Relaxed structures from a DFT study of an O vacancy holding one H in amorphous Sn-Zn oxide (Sn:Zn = 1:2)

They can include metastable forms and reference structures, such as a clean host or a free molecule. Learned potentials proposed many of the starting structures, and made any amorphous part.

A periodic cell (O88Sn22Zn44), relaxed in r2SCAN:
154
Lattice="12.3162 0 0 0 12.3162 0 0 0 12.3162" pbc="T T T"
O 4.617 7.706 0.105
O 1.873 1.606 0.233
O 10.748 2.377 0.432
O 4.848 0.944 0.483
Zn 3.737 2.669 0.479
O 0.19 4.685 0.623
Zn 1.122 7.48 0.567
Zn 6.723 1.681 0.745
O 2.094 9.099 0.845
O 4.992 10.288 0.809
Zn 10.752 0.47 0.94
O 5.6 3.45 0.89
O 2.585 6.089 0.863
Sn 10.999 6.081 0.908
O 11.427 9.78 0.885
O 9.486 7.492 1.023
Sn 0.85 10.645 1.419
O 8.163 3.02 1.452
Sn 9.524 9.486 1.53
O 7.467 9.502 1.813
O 2.619 11.608 1.849
Sn 4.269 6.735 1.872
O 9.374 11.639 1.876
Sn 4.693 11.863 1.996
O 0.047 0.214 2.082
Zn 9.992 3.08 2.083
O 2.467 3.151 2.066
Zn 1.392 4.891 2.136
O 0.04 7.112 2.173
Sn 1.963 1.174 2.274
O 6.087 6.021 2.345
O 6.664 0.421 2.422
Sn 6.772 4.135 2.375
O 10.269 4.998 2.428
O 3.939 1.089 3.113
O 4.517 8.302 3.142
Zn 3.66 3.692 3.433
O 3.416 5.64 3.356
O 10.26 9.074 3.431
O 0.95 9.911 3.375
Sn 6.392 9.188 3.476
Sn 8.346 12.153 3.506
O 10.942 2.679 3.671
O 5.52 3.365 3.801
O 5.199 10.818 3.768
Sn 12.085 8.191 3.929
Zn 5.768 1.451 4.008
O 7.931 4.602 3.951
O 0.728 4.681 4.014
Zn 2.893 9.03 3.96
Zn 11.739 1.001 4.066
O 1.432 0.945 4.2
O 7.489 7.723 4.181
Sn 11.071 4.65 4.254
Zn 6.727 6.036 4.45
O 7.821 10.437 4.462
O 10.091 0.021 4.566
Zn 9.335 7.69 4.615
O 10.947 6.627 4.711
O 1.635 7.723 4.738
O 7.693 1.286 4.845
Zn 2.122 5.811 4.771
Zn 1.416 11.296 4.845
Zn 3.028 1.458 5.266
O 3.084 3.426 5.348
Zn 8.151 3.28 5.354
O 2.992 10.342 5.437
Zn 10.866 10.688 5.441
O 4.795 0.665 5.676
O 9.95 4.076 5.833
O 11.722 9.032 5.806
Zn 4.817 4.055 5.855
O 5.883 9.132 5.941
Sn 4.841 10.951 5.884
O 0.005 11.938 5.982
O 5.8 5.803 6.103
Zn 9.252 0.644 6.299
O 6.503 3.238 6.536
Sn 7.859 9.833 6.488
Zn 1.51 3.681 6.576
O 9.009 8.181 6.565
O 1.799 5.722 6.711
Zn 1.45 7.795 6.69
Zn 6.293 1.32 6.786
O 9.458 11.037 6.807
O 6.694 11.528 6.799
Zn 5.315 7.501 6.916
O 2.312 1.098 7.045
O 12.136 2.774 7.1
O 8.754 2.119 7.422
Sn 0.397 0.841 7.505
O 3.457 7.627 7.571
Zn 10.919 8.466 7.666
Sn 10.16 3.649 7.8
O 8.532 5.018 7.917
O 4.545 4.393 7.999
Sn 6.542 4.746 7.974
Zn 8.432 6.968 8.022
O 4.438 10.835 8.018
Zn 3.253 0.023 8.324
O 0.475 8.265 8.258
O 10.984 0.69 8.395
O 2.198 3.704 8.437
Sn 2.978 5.689 8.388
O 7.558 9.592 8.546
O 6.468 6.784 8.562
O 6.057 0.971 8.735
Zn 10.027 11.368 8.67
Zn 3.562 9.11 8.819
O 11.321 4.844 8.901
Sn 6.487 11.256 8.913
O 1.3 11.883 9.001
O 9.824 7.564 9.211
Zn 3.752 2.974 9.336
Zn 0.707 10.029 9.294
O 8.373 12.189 9.293
Sn 7.832 1.875 9.386
Zn 0.602 3.936 9.46
O 11.046 9.998 9.488
O 6.676 3.536 9.607
O 9.614 2.845 9.786
O 3.472 1.165 9.909
O 1.575 5.709 9.933
O 4.089 6.261 10.016
Zn 0.786 7.457 10.041
Zn 10.951 1.429 10.229
Zn 10.574 6.065 10.209
O 2.148 8.948 10.249
Zn 8.863 8.964 10.177
O 4.899 9.101 10.221
O 0.468 2.124 10.401
Sn 5.722 7.254 10.556
Sn 1.764 0.413 10.891
O 6.434 11.362 10.931
Zn 4.814 0.136 11.065
O 3.837 3.728 11.166
O 7.353 8.219 11.223
O 3.251 11.314 11.152
Zn 5.789 4.068 11.318
O 10.369 0.053 11.398
O 7.817 1.644 11.439
Zn 2.917 5.446 11.395
Zn 11.106 10.54 11.376
Zn 8.445 11.993 11.375
O 6.62 5.743 11.545
O 11.929 7.108 11.588
Zn 9.215 3.278 11.792
O 9.68 5.256 11.792
Sn 3.569 9.453 11.811
O 0.617 11.362 11.8
O 9.002 10.093 11.851
Zn 8.158 6.635 12.239
Zn 0.269 2.908 12.279
Zn 6.743 9.788 12.273

A periodic cell (HO87Sn22Zn44, charge +1), relaxed in r2SCAN:
154
Lattice="12.3162 0 0 0 12.3162 0 0 0 12.3162" pbc="T T T"
Zn 8.11 6.687 0.009
O 4.597 7.663 0.134
O 1.835 1.563 0.233
O 10.757 2.425 0.421
O 4.807 0.905 0.484
Zn 3.733 2.62 0.475
O 0.246 4.716 0.479
Zn 1.326 7.365 0.571
Zn 6.692 1.641 0.745
Sn 10.989 6.029 0.676
Zn 10.769 0.516 0.921
O 5.612 3.413 0.891
O 2.124 9.049 0.949
O 4.946 10.255 0.851
O 2.64 5.968 0.966
O 9.548 7.498 0.996
O 8.186 2.995 1.456
Sn 9.557 9.52 1.506
Sn 0.701 10.551 1.477
H 11.869 8.192 1.734
O 7.504 9.533 1.751
O 9.362 11.659 1.79
Sn 4.32 6.716 1.93
O 2.518 11.559 1.861
Sn 4.607 11.84 2.002
O 12.31 0.277 2.112
O 2.478 3.112 2.066
Zn 10.01 3.113 2.084
Zn 1.357 4.74 2.066
O 12.266 7.411 2.173
Sn 1.915 1.135 2.278
O 10.375 5.049 2.319
O 6.162 6.014 2.274
O 6.632 0.404 2.398
Sn 6.786 4.11 2.368
O 3.901 1.071 3.11
O 4.527 8.315 3.16
Zn 3.68 3.68 3.424
O 10.312 9.132 3.432
Sn 6.387 9.233 3.423
Sn 8.335 12.174 3.437
O 3.603 5.641 3.49
O 0.97 9.905 3.528
O 10.987 2.755 3.663
O 5.549 3.347 3.806
O 5.168 10.831 3.768
O 7.976 4.627 3.905
O 0.717 4.865 3.885
Zn 5.75 1.423 3.993
Zn 2.892 9.049 3.986
Zn 11.732 1.045 4.077
O 7.48 7.743 4.06
O 1.423 0.967 4.223
Sn 11.064 4.718 4.211
Sn 12.107 8.265 4.165
Zn 6.751 6.058 4.415
O 7.806 10.469 4.415
O 10.075 0.053 4.496
Zn 9.304 7.743 4.548
O 10.921 6.675 4.713
O 7.694 1.312 4.79
Zn 2.182 5.789 4.778
O 1.654 7.709 4.831
Zn 1.436 11.336 4.898
Zn 3.024 1.472 5.266
Zn 8.133 3.302 5.308
O 3.104 3.439 5.348
Zn 10.83 10.753 5.434
O 2.996 10.349 5.492
O 4.789 0.681 5.674
O 9.921 4.137 5.802
Zn 4.843 4.101 5.851
O 5.883 9.146 5.934
O 11.639 9.1 5.945
Sn 4.84 10.96 5.897
O 12.293 11.964 5.981
O 5.889 5.82 6.11
Zn 9.13 0.666 6.192
O 6.54 3.264 6.548
O 8.93 8.204 6.474
Sn 7.833 9.869 6.456
Zn 1.567 3.648 6.627
O 1.859 5.678 6.731
Zn 6.219 1.367 6.823
Zn 1.553 7.723 6.787
O 9.403 11.105 6.756
O 6.679 11.56 6.797
Zn 5.324 7.506 6.904
O 12.156 2.743 6.988
O 2.322 1.098 7.059
O 8.765 2.112 7.404
Sn 0.407 0.83 7.509
O 3.492 7.607 7.623
Sn 10.241 3.537 7.699
Zn 10.938 8.5 7.761
Zn 8.355 7.054 7.91
O 4.573 4.392 7.992
Sn 6.58 4.762 8.003
O 8.608 5.054 8.097
O 4.461 10.825 8.056
Zn 3.248 -0.001 8.332
O 0.503 8.187 8.301
O 10.999 0.758 8.414
Sn 3.006 5.661 8.438
O 2.215 3.685 8.487
O 7.565 9.6 8.531
O 6.458 6.8 8.58
Zn 10.018 11.435 8.583
O 6.048 0.975 8.759
O 11.326 4.76 8.832
Zn 3.575 9.1 8.869
Sn 6.493 11.258 8.917
O 1.301 11.838 8.992
O 9.777 7.525 9.166
Zn 0.754 9.964 9.264
O 11.051 10.013 9.32
O 8.371 12.195 9.295
Sn 7.831 1.883 9.388
Zn 3.774 2.931 9.355
Zn 0.616 3.961 9.516
O 6.667 3.535 9.62
O 9.585 2.87 9.789
Zn 9.942 5.681 9.819
O 3.459 1.122 9.929
O 1.583 5.692 9.988
O 4.112 6.224 10.062
Zn 0.674 7.388 10.084
Zn 10.941 1.5 10.232
Zn 8.862 8.916 10.161
O 2.149 8.896 10.286
O 4.901 9.105 10.283
O 0.481 2.108 10.379
Sn 5.725 7.261 10.582
Sn 1.732 0.359 10.896
O 6.47 11.35 10.962
Zn 4.793 0.089 11.07
O 3.85 3.694 11.18
Zn 11.098 10.646 11.193
O 3.213 11.285 11.203
Zn 5.794 4.079 11.338
O 7.355 8.267 11.266
O 10.34 0.121 11.386
O 7.787 1.636 11.443
Zn 2.937 5.404 11.433
Zn 8.445 11.98 11.368
O 6.655 5.753 11.532
O 9.6 5.231 11.692
Zn 9.145 3.216 11.822
O 12.057 7.309 11.783
O 9.293 10.033 11.791
O 0.527 11.27 11.78
Sn 3.519 9.417 11.852
Zn 0.281 2.875 12.247
Zn 6.637 9.787 12.279

A periodic cell (HO87Sn22Zn44, charge +1), relaxed in HSE06:
154
Lattice="12.3162 0 0 0 12.3162 0 0 0 12.3162" pbc="T T T"
O 4.593 7.661 0.148
O 1.852 1.553 0.241
O 10.742 2.417 0.433
O 4.817 0.883 0.501
Zn 3.739 2.605 0.484
O 0.233 4.704 0.503
Zn 1.324 7.373 0.603
Sn 10.998 6.034 0.667
Zn 6.697 1.637 0.754
O 4.938 10.264 0.836
Zn 10.762 0.501 0.92
O 5.612 3.397 0.893
O 2.129 9.057 0.94
O 2.644 5.972 0.963
O 9.569 7.514 0.969
O 8.172 3.024 1.444
Sn 9.518 9.512 1.505
Sn 0.684 10.54 1.465
O 7.482 9.524 1.745
H 11.855 8.187 1.751
O 9.367 11.63 1.822
Sn 4.307 6.719 1.934
O 2.507 11.547 1.868
Sn 4.597 11.824 2.003
O 0 0.315 2.105
O 2.477 3.089 2.083
Zn 9.995 3.156 2.07
Zn 1.368 4.729 2.074
O 12.27 7.418 2.184
Sn 1.923 1.118 2.28
O 10.375 5.083 2.314
O 6.121 5.983 2.283
O 6.651 0.393 2.41
Sn 6.766 4.101 2.368
O 3.896 1.042 3.106
O 4.523 8.314 3.155
Zn 3.672 3.69 3.438
O 10.308 9.114 3.378
Sn 6.38 9.232 3.417
O 3.565 5.65 3.476
O 0.96 9.898 3.539
Sn 8.34 12.159 3.455
O 10.946 2.784 3.664
O 5.543 3.33 3.795
O 5.178 10.823 3.759
O 7.955 4.618 3.892
O 0.702 4.85 3.894
Zn 11.721 1.073 4.007
Zn 5.749 1.408 3.979
O 7.467 7.743 4.025
Zn 2.879 9.044 3.998
O 1.416 0.957 4.218
Sn 11.057 4.737 4.199
Sn 12.093 8.276 4.162
Zn 6.748 6.06 4.405
O 7.805 10.461 4.414
O 10.086 0.064 4.494
Zn 9.296 7.766 4.537
O 10.916 6.684 4.692
O 7.704 1.301 4.793
Zn 2.151 5.799 4.777
O 1.626 7.715 4.848
Zn 1.435 11.331 4.89
Zn 3.019 1.464 5.269
Zn 8.141 3.315 5.306
O 3.117 3.428 5.356
O 3.015 10.359 5.486
Zn 10.84 10.78 5.465
O 4.791 0.666 5.666
O 9.94 4.154 5.8
Zn 4.85 4.103 5.866
O 11.575 9.085 5.927
O 5.882 9.155 5.938
Sn 4.848 10.958 5.895
O 0.01 11.925 6.029
O 5.902 5.823 6.112
Zn 9.134 0.675 6.187
O 8.872 8.201 6.449
Sn 7.824 9.876 6.454
O 6.553 3.275 6.554
Zn 1.587 3.64 6.642
O 1.888 5.673 6.745
Zn 6.223 1.375 6.799
Zn 1.568 7.705 6.805
O 9.386 11.112 6.755
O 6.677 11.558 6.781
Zn 5.332 7.503 6.909
O 12.163 2.736 7.009
O 2.32 1.108 7.068
O 8.793 2.127 7.406
Sn 0.416 0.827 7.512
O 3.505 7.599 7.643
Sn 10.251 3.542 7.682
Zn 10.953 8.501 7.776
Zn 8.357 7.047 7.896
O 4.587 4.404 7.994
Sn 6.585 4.764 8.005
O 8.606 5.05 8.084
O 4.481 10.838 8.057
Zn 3.247 0.002 8.34
O 0.515 8.211 8.302
O 11.022 0.751 8.42
Sn 3.026 5.655 8.445
O 2.234 3.692 8.497
O 7.564 9.632 8.522
O 6.462 6.788 8.592
Zn 10.021 11.443 8.577
O 6.076 0.992 8.732
O 11.322 4.744 8.824
Zn 3.592 9.101 8.882
Sn 6.508 11.289 8.892
O 1.309 11.858 9
O 9.771 7.528 9.152
Zn 0.75 9.987 9.28
O 11.043 10.019 9.335
O 8.373 12.217 9.284
Sn 7.839 1.898 9.383
Zn 3.768 2.925 9.38
Zn 0.623 3.959 9.508
O 6.681 3.543 9.613
O 9.584 2.866 9.792
Zn 9.945 5.678 9.802
O 3.466 1.11 9.943
O 1.601 5.696 9.972
O 4.124 6.214 10.065
Zn 0.71 7.397 10.087
Zn 10.949 1.497 10.229
Zn 8.857 8.923 10.153
O 2.153 8.906 10.289
O 4.894 9.081 10.31
O 0.487 2.114 10.402
Sn 5.722 7.25 10.593
Sn 1.741 0.364 10.903
O 6.467 11.341 10.924
Zn 4.788 0.058 11.094
O 3.857 3.691 11.193
Zn 11.094 10.654 11.208
O 3.203 11.273 11.205
Zn 5.8 4.078 11.341
O 7.354 8.258 11.25
Zn 8.438 11.991 11.344
O 10.327 0.123 11.386
O 7.77 1.635 11.431
Zn 2.943 5.4 11.432
O 6.649 5.758 11.545
O 9.616 5.245 11.685
Zn 9.149 3.209 11.814
O 12.079 7.284 11.786
O 9.29 10.03 11.812
O 0.53 11.3 11.768
Sn 3.514 9.412 11.855
Zn 0.272 2.857 12.271
Zn 8.131 6.687 12.299
Zn 6.619 9.774 12.258

A periodic cell (HO87Sn22Zn44, charge +1), relaxed in r2SCAN:
154
Lattice="12.3162 0 0 0 12.3162 0 0 0 12.3162" pbc="T T T"
O 4.591 7.681 0.109
O 1.836 1.572 0.239
O 10.756 2.442 0.388
O 4.821 0.912 0.504
Zn 3.742 2.638 0.483
O 0.201 4.72 0.611
Zn 1.155 7.403 0.619
Zn 6.711 1.663 0.745
O 4.955 10.247 0.843
Zn 10.772 0.542 0.877
O 5.615 3.429 0.889
O 2.596 6.031 0.927
Sn 11.002 6.103 0.908
O 2.057 9.057 0.878
O 9.519 7.532 0.976
Sn 9.639 9.548 1.317
O 8.182 3.021 1.444
Sn 0.683 10.546 1.456
O 7.564 9.561 1.693
O 9.405 11.691 1.799
Sn 4.288 6.723 1.887
O 2.525 11.533 1.871
Zn 10.008 3.122 2.049
Sn 4.631 11.828 2.004
O 0.002 0.251 2.07
O 2.48 3.103 2.068
Zn 1.401 4.798 2.119
O 12.259 7.259 2.186
Sn 1.934 1.12 2.271
O 6.115 6.014 2.301
O 6.663 0.416 2.405
Sn 6.793 4.123 2.372
O 10.281 5.033 2.442
O 3.898 1.036 3.128
O 4.57 8.31 3.127
Zn 3.687 3.668 3.415
O 3.545 5.633 3.429
O 10.147 8.988 3.373
Sn 6.473 9.21 3.356
Sn 8.382 12.193 3.446
O 0.89 9.883 3.467
O 10.976 2.69 3.618
O 5.545 3.326 3.782
O 5.287 10.816 3.756
H 9.644 9.638 3.906
Zn 11.727 0.99 3.966
Zn 5.774 1.417 3.986
O 0.76 4.734 3.971
O 7.91 4.67 3.958
Sn 12.111 8.16 4.033
Zn 2.934 8.997 3.97
O 7.484 7.709 4.109
O 1.398 0.913 4.214
Sn 11.114 4.619 4.247
Zn 6.589 6.066 4.387
O 7.966 10.404 4.382
O 10.146 12.313 4.551
O 10.961 6.593 4.743
Zn 9.246 7.387 4.695
O 7.744 1.302 4.798
Zn 2.191 5.778 4.781
O 1.668 7.702 4.781
Zn 1.446 11.287 4.853
Zn 3.017 1.441 5.255
Zn 8.133 3.337 5.342
O 3.091 3.413 5.327
O 3.039 10.328 5.411
Zn 10.958 10.798 5.635
O 4.8 0.658 5.652
O 9.964 4.066 5.807
O 11.598 9.032 5.809
Zn 4.806 4.062 5.859
O 5.921 9.136 5.948
Sn 4.876 10.941 5.867
O 5.791 5.812 6.101
O 0.145 11.849 6.148
Zn 9.168 0.681 6.226
O 6.5 3.244 6.52
O 8.954 8.148 6.532
Sn 7.865 9.828 6.46
Zn 1.571 3.658 6.612
O 1.871 5.694 6.721
Zn 1.574 7.739 6.736
Zn 6.237 1.349 6.795
O 9.412 11.091 6.789
O 6.714 11.544 6.761
Zn 5.349 7.516 6.928
O 2.355 1.17 7.077
O 12.162 2.807 7.082
O 8.751 2.134 7.417
Sn 0.439 0.894 7.548
O 3.499 7.627 7.609
Zn 10.956 8.496 7.709
Sn 10.171 3.651 7.781
O 8.532 5.015 7.875
O 4.553 4.378 7.997
Sn 6.541 4.757 7.966
Zn 8.449 6.951 8.009
O 4.465 10.849 8.023
O 0.53 8.234 8.239
Zn 3.286 0.052 8.328
O 11.006 0.77 8.404
Sn 3.009 5.676 8.424
O 2.217 3.706 8.481
O 7.556 9.61 8.529
O 6.482 6.792 8.575
Zn 10.019 11.466 8.612
O 6.04 0.982 8.728
Zn 3.603 9.129 8.836
O 11.323 4.855 8.892
Sn 6.494 11.279 8.891
O 1.331 11.895 9.013
O 9.844 7.569 9.191
Zn 0.775 10.022 9.158
O 11.102 10.045 9.258
O 8.361 12.219 9.277
Sn 7.821 1.908 9.371
Zn 3.758 2.948 9.369
Zn 0.607 3.969 9.468
O 6.666 3.558 9.604
O 9.583 2.904 9.776
O 3.475 1.139 9.951
O 1.589 5.723 9.962
O 4.114 6.237 10.047
Zn 0.806 7.475 10.066
Zn 8.801 8.952 10.079
Zn 10.951 1.543 10.214
Zn 10.574 6.068 10.202
O 2.16 8.959 10.238
O 4.903 9.113 10.27
O 0.49 2.14 10.391
Sn 5.73 7.261 10.568
Sn 1.739 0.373 10.913
O 6.459 11.364 10.936
Zn 4.799 0.102 11.084
Zn 11.106 10.678 11.116
O 3.839 3.718 11.19
O 7.36 8.261 11.237
O 3.216 11.304 11.23
O 10.35 0.145 11.345
Zn 5.792 4.082 11.33
Zn 8.439 12.029 11.339
O 7.792 1.667 11.427
Zn 2.926 5.434 11.424
O 6.642 5.758 11.544
O 11.947 7.166 11.622
O 9.243 10.098 11.656
Zn 9.181 3.309 11.782
O 9.688 5.282 11.793
Sn 3.515 9.424 11.836
O 0.515 11.278 11.791
Zn 8.169 6.656 12.233
Zn 6.645 9.793 12.243
Zn 0.29 2.933 12.256

A periodic cell (HO87Sn22Zn44, charge +1), relaxed in HSE06:
154
Lattice="12.3162 0 0 0 12.3162 0 0 0 12.3162" pbc="T T T"
O 4.577 7.679 0.124
O 1.849 1.558 0.248
O 10.745 2.437 0.407
O 4.83 0.889 0.516
Zn 3.749 2.622 0.491
O 0.188 4.716 0.638
Zn 1.156 7.401 0.64
Zn 6.716 1.657 0.749
O 4.95 10.252 0.83
Zn 10.766 0.533 0.878
O 5.618 3.41 0.89
O 2.602 6.033 0.92
Sn 11.008 6.112 0.91
O 2.038 9.071 0.857
O 9.544 7.554 0.956
Sn 9.639 9.558 1.312
O 8.167 3.033 1.448
Sn 0.665 10.547 1.448
O 7.564 9.558 1.687
O 9.401 11.683 1.82
Sn 4.28 6.719 1.889
O 2.519 11.518 1.875
Zn 9.995 3.157 2.048
Sn 4.626 11.813 2.003
O 0.013 0.257 2.062
O 2.478 3.077 2.082
Zn 1.411 4.786 2.127
O 12.253 7.264 2.194
Sn 1.943 1.099 2.27
O 6.081 5.98 2.306
O 6.67 0.399 2.414
Sn 6.773 4.107 2.376
O 10.28 5.061 2.445
O 3.897 1.007 3.12
O 4.575 8.303 3.117
Sn 6.476 9.211 3.338
Zn 3.675 3.674 3.43
O 3.505 5.637 3.411
O 10.139 9.004 3.357
O 0.866 9.884 3.458
Sn 8.377 12.183 3.456
O 10.955 2.716 3.623
O 5.288 10.797 3.747
O 5.535 3.311 3.775
Zn 11.719 1.015 3.933
O 7.892 4.654 3.946
H 9.639 9.653 3.883
Zn 5.768 1.403 3.974
O 0.743 4.733 3.981
Sn 12.105 8.171 4.031
Zn 2.944 8.99 3.985
O 7.471 7.716 4.086
O 1.398 0.905 4.203
Sn 11.106 4.638 4.241
Zn 6.598 6.067 4.38
O 7.956 10.405 4.381
O 10.145 0.008 4.538
O 10.955 6.607 4.723
Zn 9.246 7.43 4.691
O 7.747 1.292 4.795
Zn 2.162 5.793 4.778
O 1.651 7.718 4.79
Zn 1.443 11.279 4.843
Zn 3.014 1.433 5.258
Zn 8.141 3.349 5.349
O 3.103 3.401 5.336
O 3.055 10.338 5.404
O 4.801 0.64 5.644
Zn 10.955 10.813 5.63
O 9.986 4.078 5.812
O 11.557 9.03 5.791
Zn 4.812 4.065 5.873
Sn 4.885 10.936 5.865
O 5.922 9.145 5.967
O 5.807 5.813 6.103
Zn 9.165 0.687 6.215
O 0.157 11.836 6.159
O 6.509 3.251 6.528
O 8.914 8.154 6.524
Sn 7.857 9.837 6.459
Zn 1.585 3.654 6.622
O 1.901 5.693 6.73
Zn 6.234 1.354 6.777
Zn 1.591 7.725 6.752
O 9.401 11.095 6.777
O 6.713 11.544 6.751
Zn 5.362 7.509 6.939
O 2.348 1.159 7.079
O 12.174 2.8 7.115
O 8.773 2.144 7.419
Sn 0.443 0.885 7.543
O 3.513 7.618 7.627
Zn 10.966 8.502 7.718
Sn 10.17 3.659 7.779
O 8.53 5.01 7.861
O 4.567 4.39 7.999
Sn 6.547 4.758 7.968
Zn 8.453 6.946 8.004
O 4.484 10.857 8.023
O 0.537 8.251 8.237
Zn 3.279 0.045 8.339
O 11.026 0.759 8.404
Sn 3.029 5.67 8.429
O 2.237 3.711 8.485
O 7.559 9.641 8.521
O 6.487 6.777 8.591
Zn 10.019 11.471 8.597
O 6.064 0.997 8.709
Zn 3.621 9.127 8.849
O 11.314 4.844 8.895
Sn 6.507 11.307 8.87
O 1.331 11.911 9.024
O 9.84 7.571 9.187
Zn 0.77 10.035 9.171
O 11.097 10.053 9.268
O 8.363 12.238 9.264
Sn 7.828 1.919 9.366
Zn 3.752 2.942 9.393
Zn 0.611 3.96 9.446
O 6.682 3.565 9.598
O 9.585 2.898 9.772
O 1.607 5.725 9.942
O 3.475 1.126 9.963
O 4.127 6.227 10.047
Zn 0.83 7.476 10.06
Zn 8.791 8.958 10.074
Zn 10.962 1.538 10.205
Zn 10.585 6.074 10.207
O 2.164 8.967 10.238
O 4.895 9.089 10.298
O 0.495 2.146 10.416
Sn 5.726 7.251 10.584
Sn 1.743 0.374 10.922
O 6.453 11.357 10.9
Zn 4.792 0.074 11.101
Zn 11.099 10.687 11.124
O 3.847 3.714 11.202
O 7.356 8.249 11.228
O 3.202 11.291 11.233
O 10.346 0.15 11.344
Zn 5.798 4.084 11.334
Zn 8.439 12.036 11.315
O 7.783 1.667 11.414
Zn 2.93 5.429 11.418
O 6.632 5.764 11.564
O 11.965 7.138 11.617
O 9.23 10.103 11.664
Zn 9.191 3.304 11.778
O 9.695 5.291 11.803
Sn 3.507 9.42 11.841
O 0.515 11.299 11.793
Zn 8.182 6.66 12.225
Zn 6.641 9.787 12.227
Zn 0.279 2.923 12.279

A periodic cell (HO87Sn22Zn44, charge +1), relaxed in r2SCAN:
154
Lattice="12.3162 0 0 0 12.3162 0 0 0 12.3162" pbc="T T T"
Zn 0.29 2.913 0.021
O 4.713 7.743 0.108
O 1.817 1.539 0.336
O 10.747 2.351 0.394
O 4.831 0.968 0.505
Zn 3.72 2.675 0.503
Zn 1.147 7.434 0.518
O 0.239 4.719 0.583
Zn 6.701 1.716 0.739
O 2.622 6.12 0.841
O 2.11 9.058 0.844
O 4.909 10.302 0.849
Zn 10.777 0.435 0.928
O 5.588 3.485 0.889
Sn 11.004 6.061 0.889
O 9.451 7.435 1.051
O 8.16 3.065 1.414
Sn 9.324 9.401 1.537
Sn 1.047 10.65 1.521
O 7.34 9.513 1.779
Sn 4.278 6.761 1.874
O 9.41 11.554 1.877
O 2.674 11.645 1.996
Sn 4.734 11.901 2.027
O 0.077 0.165 2.09
Zn 9.981 3.054 2.054
O 2.456 3.166 2.08
Zn 1.406 4.932 2.144
O 0.02 7.113 2.112
O 6.082 6.038 2.346
O 6.689 0.432 2.387
Sn 1.985 1.21 2.412
Sn 6.768 4.159 2.376
O 10.281 4.962 2.394
O 3.971 1.147 3.14
O 4.486 8.317 3.166
O 10.317 9.047 3.243
O 0.991 9.671 3.247
O 3.367 5.657 3.326
Zn 3.668 3.719 3.439
Sn 6.336 9.2 3.529
Sn 8.334 12.16 3.49
O 11.039 2.654 3.564
O 5.521 3.408 3.814
O 5.196 10.866 3.8
Zn 11.694 0.909 3.921
O 7.948 4.607 3.942
Sn 12.075 8.105 3.913
O 0.705 4.726 4.001
Zn 2.841 9.025 3.973
Zn 5.743 1.487 4.067
O 7.515 7.734 4.073
Sn 11.051 4.597 4.234
O 1.407 0.969 4.336
H 12.11 11.379 4.337
O 7.834 10.429 4.429
Zn 6.769 6.06 4.452
O 10.012 0.155 4.593
Zn 9.341 7.735 4.593
O 10.889 6.581 4.671
O 7.61 1.294 4.825
Zn 2.125 5.783 4.8
O 1.606 7.697 4.787
Zn 1.295 11.324 5.121
Zn 2.988 1.51 5.391
Zn 8.084 3.295 5.36
O 3.056 3.471 5.362
O 2.937 10.359 5.438
Zn 10.986 10.809 5.501
O 4.732 0.679 5.731
O 11.529 8.966 5.72
O 9.94 3.958 5.81
Zn 4.795 4.096 5.857
O 5.864 9.146 5.891
Sn 4.789 10.966 5.906
O 5.819 5.812 6.09
Zn 9.087 0.701 6.245
O 6.453 3.221 6.548
O 8.92 8.171 6.519
Sn 7.853 9.873 6.476
Zn 1.488 3.705 6.628
O 1.808 5.715 6.745
Zn 1.521 7.756 6.718
O 9.441 11.098 6.737
O 0.191 11.45 6.814
O 6.649 11.53 6.824
Zn 6.182 1.33 6.883
Zn 5.318 7.507 6.892
O 12.134 2.769 7.081
O 2.298 1.115 7.17
O 8.673 2.102 7.473
Zn 10.859 8.352 7.529
O 3.476 7.627 7.578
Sn 0.399 0.93 7.728
Sn 10.128 3.6 7.809
O 8.506 4.989 7.873
O 4.52 4.4 7.992
Sn 6.517 4.735 7.984
Zn 8.414 6.938 7.979
O 4.396 10.826 8.041
O 0.464 8.341 8.191
Zn 3.233 0.014 8.43
Sn 2.986 5.702 8.424
O 10.932 0.852 8.519
O 2.179 3.719 8.501
O 6.47 6.791 8.542
O 7.568 9.595 8.53
Zn 0.386 10.269 8.461
Zn 9.957 11.524 8.575
O 5.981 0.921 8.817
Zn 3.542 9.11 8.841
O 11.31 4.799 8.89
Sn 6.45 11.205 8.96
O 9.861 7.509 9.119
O 1.239 11.918 9.198
O 10.879 10.03 9.313
O 8.31 12.184 9.323
Sn 7.772 1.872 9.426
Zn 3.709 2.943 9.385
Zn 0.603 3.998 9.537
O 6.599 3.52 9.616
O 9.523 2.901 9.82
O 1.549 5.811 9.926
O 3.435 1.143 10.014
O 4.137 6.259 10.033
Zn 0.789 7.63 10.03
Zn 8.971 8.955 10.104
Zn 10.616 6.064 10.177
O 4.981 9.166 10.205
O 2.273 8.857 10.296
Zn 10.892 1.561 10.361
O 0.47 2.128 10.457
Sn 5.774 7.293 10.512
Sn 1.715 0.364 11.013
O 6.478 11.338 11.015
Zn 4.795 0.108 11.116
Zn 11.155 10.612 11.13
O 3.787 3.741 11.196
O 7.432 8.288 11.197
Zn 5.733 4.127 11.323
O 3.187 11.318 11.317
O 10.336 0.055 11.394
Zn 2.899 5.48 11.373
Zn 8.437 11.971 11.38
O 7.801 1.626 11.463
O 6.662 5.767 11.473
O 11.904 7.199 11.583
Zn 9.16 3.315 11.81
O 9.713 5.267 11.761
Sn 3.563 9.407 11.793
O 9.428 9.944 11.895
O 0.47 11.189 11.992
Zn 8.185 6.626 12.184
Zn 6.551 9.709 12.263
